Relaxed structures from a DFT study of SiF2 adsorbed on bare α-Al2O3(0001)

They can include metastable forms and reference structures, such as a clean host or a free molecule. Learned potentials proposed many of the starting structures, and made any amorphous part.

A slab (Al56F2O84Si), relaxed in r2SCAN+rVV10 with the first 35 atoms held:
143
Lattice="12.5758 0 0 -6.2879 10.891 0 0 0 24" pbc="T T F"
Al 0.001 0 5
Al 8.085 1.556 5
Al 3.594 3.112 5
Al -0.897 4.668 5
Al 7.187 6.224 5
Al 2.696 7.78 5
Al -1.796 9.335 5
O 11.002 0.59 5.137
O 1.299 1.069 5.137
O 3.871 1.453 5.137
O 6.511 2.146 5.137
O 9.383 2.625 5.137
O -0.621 3.009 5.137
O 2.019 3.702 5.137
O 4.892 4.181 5.137
O 7.464 4.565 5.137
O -2.472 5.258 5.137
O 0.401 5.737 5.137
O 2.972 6.121 5.137
O 5.612 6.814 5.137
O -4.091 7.293 5.137
O -1.519 7.677 5.137
O 1.121 8.369 5.137
O 3.994 8.848 5.137
O 6.565 9.233 5.137
O -3.37 9.925 5.137
O -0.498 10.404 5.137
O 2.074 10.789 5.137
Al 5.391 1.038 6.002
Al 0.899 2.594 6.002
Al 8.984 4.149 6.002
Al 4.492 5.705 6.002
Al 0.001 7.261 6.002
Al -4.49 8.817 6.002
Al 3.594 10.373 6.002
Al 2.697 0.517 6.285
Al 10.783 2.076 6.283
Al 6.29 3.631 6.279
Al 1.795 5.187 6.282
Al -2.693 6.742 6.287
Al 5.391 8.299 6.283
Al 0.898 9.853 6.283
O 4.278 0.06 7.282
O 6.79 0.563 7.278
O 9.599 0.934 7.277
O -0.213 1.617 7.282
O 2.294 2.116 7.274
O 5.105 2.491 7.281
O 7.872 3.176 7.274
O 10.385 3.67 7.285
O 0.608 4.046 7.283
O 3.373 4.731 7.273
O 5.893 5.23 7.278
O 8.695 5.6 7.287
O -1.11 6.288 7.278
O 1.403 6.785 7.282
O 4.204 7.158 7.282
O 6.972 7.84 7.284
O -3.087 8.34 7.288
O -0.285 8.712 7.281
O 2.483 9.397 7.28
O 4.999 9.893 7.282
O -4.776 10.266 7.286
Al 8.09 1.56 8.14
Al 0.003 -0.001 8.18
Al 3.583 3.108 8.158
Al -0.898 4.673 8.179
Al 7.187 6.223 8.173
Al 2.692 7.783 8.178
Al -1.788 9.335 8.183
Al 5.386 1.035 8.601
Al 0.891 2.59 8.586
Al 8.997 4.151 8.609
Al 4.482 5.718 8.569
Al 0.002 7.26 8.585
Al -4.483 8.813 8.588
Al 3.604 10.369 8.588
O 8.359 0.097 9.449
O 4.69 4.096 9.441
O 11.188 0.474 9.47
O 1.119 0.975 9.484
O 3.863 1.666 9.453
O 6.713 2.057 9.466
O 9.188 2.528 9.484
O -0.616 3.213 9.486
O 2.185 3.589 9.474
O 7.468 4.744 9.482
O -2.278 5.153 9.463
O 0.219 5.646 9.483
O 2.982 6.329 9.475
O 5.787 6.681 9.486
O 8.303 7.184 9.478
O -1.5 7.882 9.487
O 1.297 8.257 9.481
O 3.816 8.749 9.48
O 6.585 9.429 9.486
O -3.189 9.814 9.492
O -0.679 10.305 9.472
Al 6.236 3.635 10.363
Al 2.711 0.521 10.485
Al 10.778 2.084 10.485
Al 1.794 5.187 10.476
Al -2.688 6.729 10.477
Al 5.401 8.287 10.479
Al 0.895 9.852 10.47
Al 8.115 1.519 10.68
Al 3.581 3.1 10.732
Al 0.005 0 10.76
Al -0.915 4.661 10.763
Al 7.212 6.191 10.76
Al 2.704 7.778 10.761
Al -1.787 9.352 10.773
O 5.135 2.685 11.523
O 6.961 0.479 11.6
O 9.619 1.108 11.563
O -0.398 1.524 11.629
O 2.48 2.006 11.631
O -2.044 3.568 11.636
O 0.619 4.25 11.622
O 3.209 4.628 11.606
O 6.09 5.058 11.613
O 8.723 5.77 11.607
O -1.296 6.188 11.637
O 1.581 6.671 11.624
O 4.227 7.347 11.623
O 6.798 7.719 11.625
O -2.911 8.226 11.623
O -0.266 8.925 11.631
O 2.302 9.31 11.621
O 5.181 9.772 11.632
O -4.757 10.47 11.626
O -2.16 10.888 11.644
Al 4.516 5.687 11.745
Al 0.901 2.593 11.77
O 7.77 2.972 11.819
Al 0.004 7.261 11.753
Al -4.49 8.807 11.76
Al 3.609 10.359 11.822
Al 5.402 1.07 11.998
Al 9.049 4.206 12.182
Si 7.333 2.463 13.454
F 8.416 3.959 13.855
F 8.516 1.508 13.988

A slab (Al56F2O84Si), relaxed in r2SCAN+rVV10 with the first 35 atoms held:
143
Lattice="12.5758 0 0 -6.2879 10.891 0 0 0 24" pbc="T T F"
Al 0.001 0 5
Al 8.085 1.556 5
Al 3.594 3.112 5
Al -0.897 4.668 5
Al 7.187 6.224 5
Al 2.696 7.78 5
Al -1.796 9.335 5
O 11.002 0.59 5.137
O 1.299 1.069 5.137
O 3.871 1.453 5.137
O 6.511 2.146 5.137
O 9.383 2.625 5.137
O -0.621 3.009 5.137
O 2.019 3.702 5.137
O 4.892 4.181 5.137
O 7.464 4.565 5.137
O -2.472 5.258 5.137
O 0.401 5.737 5.137
O 2.972 6.121 5.137
O 5.612 6.814 5.137
O -4.091 7.293 5.137
O -1.519 7.677 5.137
O 1.121 8.369 5.137
O 3.994 8.848 5.137
O 6.565 9.233 5.137
O -3.37 9.925 5.137
O -0.498 10.404 5.137
O 2.074 10.789 5.137
Al 5.391 1.038 6.002
Al 0.899 2.594 6.002
Al 8.984 4.149 6.002
Al 4.492 5.705 6.002
Al 0.001 7.261 6.002
Al -4.49 8.817 6.002
Al 3.594 10.373 6.002
Al 2.699 0.518 6.284
Al 10.779 2.077 6.284
Al 6.29 3.629 6.281
Al 1.795 5.186 6.282
Al -2.693 6.745 6.286
Al 5.393 8.297 6.281
Al 0.896 9.855 6.287
O 4.282 0.067 7.276
O 6.797 0.562 7.281
O 9.601 0.934 7.294
O -0.228 1.616 7.288
O 2.296 2.119 7.278
O 5.104 2.49 7.279
O 7.873 3.172 7.281
O 10.387 3.674 7.284
O 0.608 4.047 7.283
O 3.377 4.729 7.28
O 5.894 5.221 7.266
O 8.701 5.594 7.271
O -1.113 6.29 7.286
O 1.399 6.784 7.28
O 4.2 7.162 7.279
O 6.97 7.845 7.279
O -3.085 8.341 7.278
O -0.286 8.714 7.289
O 2.484 9.397 7.29
O 4.99 9.904 7.283
O -4.777 10.266 7.279
Al 8.084 1.562 8.18
Al 3.594 3.105 8.175
Al -0.901 4.674 8.182
Al 7.198 6.216 8.154
Al 2.686 7.772 8.168
Al -1.799 9.345 8.186
Al -6.278 10.887 8.155
Al 5.393 1.038 8.586
Al 0.896 2.605 8.587
Al 8.993 4.151 8.59
Al 4.483 5.684 8.568
Al -0.009 7.271 8.593
Al -4.478 8.812 8.615
Al 3.588 10.382 8.588
O 1.108 0.978 9.445
O 5.793 6.669 9.415
O 8.309 7.172 9.441
O 8.373 0.111 9.484
O 3.881 1.665 9.473
O 6.687 2.038 9.479
O 9.207 2.532 9.484
O -0.613 3.222 9.481
O 2.194 3.6 9.477
O 4.707 4.083 9.47
O 7.48 4.765 9.474
O -2.297 5.152 9.489
O 0.219 5.654 9.485
O 2.988 6.343 9.468
O -1.514 7.891 9.499
O 1.308 8.268 9.478
O 3.842 8.783 9.505
O 6.53 9.457 9.46
O -3.176 9.824 9.451
O -0.679 10.319 9.483
O 11.153 0.437 9.569
Al 5.435 8.212 10.331
Al 2.707 0.513 10.461
Al 10.785 2.093 10.497
Al 6.29 3.64 10.472
Al 1.801 5.199 10.476
Al -2.714 6.775 10.505
Al 0.887 9.865 10.476
Al 0.05 0.028 10.723
Al 7.214 6.227 10.732
Al 8.086 1.568 10.759
Al 3.596 3.123 10.756
Al -0.9 4.689 10.764
Al 2.707 7.795 10.753
Al -1.836 9.333 10.786
O 6.8 7.786 11.483
O -4.74 10.456 11.531
O 6.971 0.457 11.629
O 9.605 1.166 11.643
O -0.376 1.536 11.61
O 2.472 2.014 11.614
O 5.117 2.707 11.62
O 7.687 3.093 11.623
O -2.011 3.574 11.637
O 0.626 4.269 11.628
O 3.208 4.66 11.619
O 6.07 5.14 11.605
O 8.704 5.815 11.637
O -1.3 6.212 11.635
O 1.587 6.692 11.623
O 4.258 7.392 11.567
O -2.987 8.257 11.649
O -0.282 8.929 11.626
O 2.32 9.32 11.621
O -2.193 10.876 11.628
Al 5.396 1.048 11.771
Al 0.907 2.613 11.809
Al 8.986 4.157 11.785
Al 4.503 5.731 11.797
Al 0.006 7.273 11.781
Al 3.59 10.409 11.799
O 5.243 9.86 11.953
Al -4.545 8.839 12.15
Si 6.07 9.452 13.492
F 4.981 8.472 14.15
F 5.763 10.821 14.279

A slab (Al56F2O84Si), relaxed in r2SCAN+rVV10 with the first 35 atoms held:
143
Lattice="12.5758 0 0 -6.2879 10.891 0 0 0 24" pbc="T T F"
Al 0.001 0 5
Al 8.085 1.556 5
Al 3.594 3.112 5
Al -0.897 4.668 5
Al 7.187 6.224 5
Al 2.696 7.78 5
Al -1.796 9.335 5
O 11.002 0.59 5.137
O 1.299 1.069 5.137
O 3.871 1.453 5.137
O 6.511 2.146 5.137
O 9.383 2.625 5.137
O -0.621 3.009 5.137
O 2.019 3.702 5.137
O 4.892 4.181 5.137
O 7.464 4.565 5.137
O -2.472 5.258 5.137
O 0.401 5.737 5.137
O 2.972 6.121 5.137
O 5.612 6.814 5.137
O -4.091 7.293 5.137
O -1.519 7.677 5.137
O 1.121 8.369 5.137
O 3.994 8.848 5.137
O 6.565 9.233 5.137
O -3.37 9.925 5.137
O -0.498 10.404 5.137
O 2.074 10.789 5.137
Al 5.391 1.038 6.002
Al 0.899 2.594 6.002
Al 8.984 4.149 6.002
Al 4.492 5.705 6.002
Al 0.001 7.261 6.002
Al -4.49 8.817 6.002
Al 3.594 10.373 6.002
Al 2.685 0.521 6.275
Al 10.783 2.077 6.287
Al 6.295 3.636 6.284
Al 1.796 5.191 6.286
Al -2.698 6.734 6.281
Al 5.39 8.297 6.287
Al 0.907 9.85 6.283
O 4.29 0.053 7.285
O 6.795 0.564 7.295
O 9.605 0.93 7.278
O -0.208 1.621 7.275
O 2.317 2.118 7.289
O 5.097 2.488 7.28
O 7.856 3.152 7.3
O 10.377 3.674 7.274
O 0.617 4.051 7.283
O 3.372 4.741 7.278
O 5.889 5.224 7.276
O 8.687 5.587 7.27
O -1.113 6.3 7.279
O 1.401 6.801 7.283
O 4.203 7.159 7.282
O 6.967 7.841 7.283
O -3.097 8.326 7.263
O -0.286 8.742 7.299
O 2.483 9.401 7.282
O 4.999 9.891 7.281
O -4.774 10.267 7.275
Al -1.829 9.296 8.146
Al 8.124 1.539 8.197
Al 3.59 3.153 8.177
Al -0.908 4.678 8.175
Al 7.185 6.209 8.179
Al 2.703 7.789 8.186
Al 6.284 10.888 8.17
Al 5.402 1.046 8.484
Al 0.882 2.62 8.609
Al 8.979 4.148 8.602
Al 4.494 5.721 8.602
Al 0.017 7.271 8.601
Al -4.517 8.779 8.606
Al 3.614 10.37 8.606
O 1.126 0.961 9.432
O -0.636 3.235 9.438
O 8.309 7.162 9.437
O -3.173 9.806 9.411
O 8.389 0.11 9.477
O 11.201 0.481 9.473
O 3.909 1.631 9.485
O 9.185 2.518 9.484
O 2.22 3.555 9.499
O 4.694 4.089 9.468
O 7.459 4.76 9.479
O -2.302 5.16 9.471
O 0.222 5.651 9.464
O 2.975 6.332 9.486
O 5.793 6.709 9.468
O -1.499 7.929 9.462
O 1.302 8.285 9.494
O 3.83 8.753 9.489
O 6.605 9.477 9.499
O 6.599 1.99 9.559
O -0.703 10.451 9.63
Al 2.672 0.483 10.188
Al 10.838 2.077 10.486
Al 6.277 3.663 10.518
Al 1.783 5.181 10.499
Al -2.717 6.756 10.486
Al 5.434 8.309 10.5
Al 0.955 9.855 10.549
Al -0.885 4.669 10.747
Al 0.044 0.02 10.785
Al 8.149 1.553 10.816
Al 3.57 3.131 10.791
Al 7.191 6.248 10.757
Al 2.719 7.776 10.769
Al -1.823 9.297 10.774
Al 5.486 1.044 11.099
O 4.045 0.067 11.59
O 7.004 0.447 11.626
O 9.668 1.13 11.642
O -0.317 1.561 11.568
O 5.092 2.657 11.572
O 7.705 3.095 11.621
O -2.008 3.566 11.62
O 0.633 4.231 11.568
O 6.06 5.134 11.632
O 8.704 5.811 11.627
O -1.294 6.209 11.602
O 1.574 6.686 11.632
O 4.235 7.365 11.636
O 6.824 7.778 11.572
O -2.974 8.253 11.578
O -0.29 8.922 11.635
O 2.421 1.932 11.701
O 3.195 4.64 11.653
O 2.349 9.303 11.653
O 5.226 9.801 11.652
O -4.621 10.482 11.706
Al 8.999 4.161 11.828
Al 0.001 7.264 11.843
Al 4.491 5.712 11.858
Al 3.649 10.369 11.866
Al 0.799 2.677 12.288
Al -4.497 8.706 12.295
Si 2.816 0.577 12.832
F 0.901 2.612 13.938
F -4.496 8.794 13.946
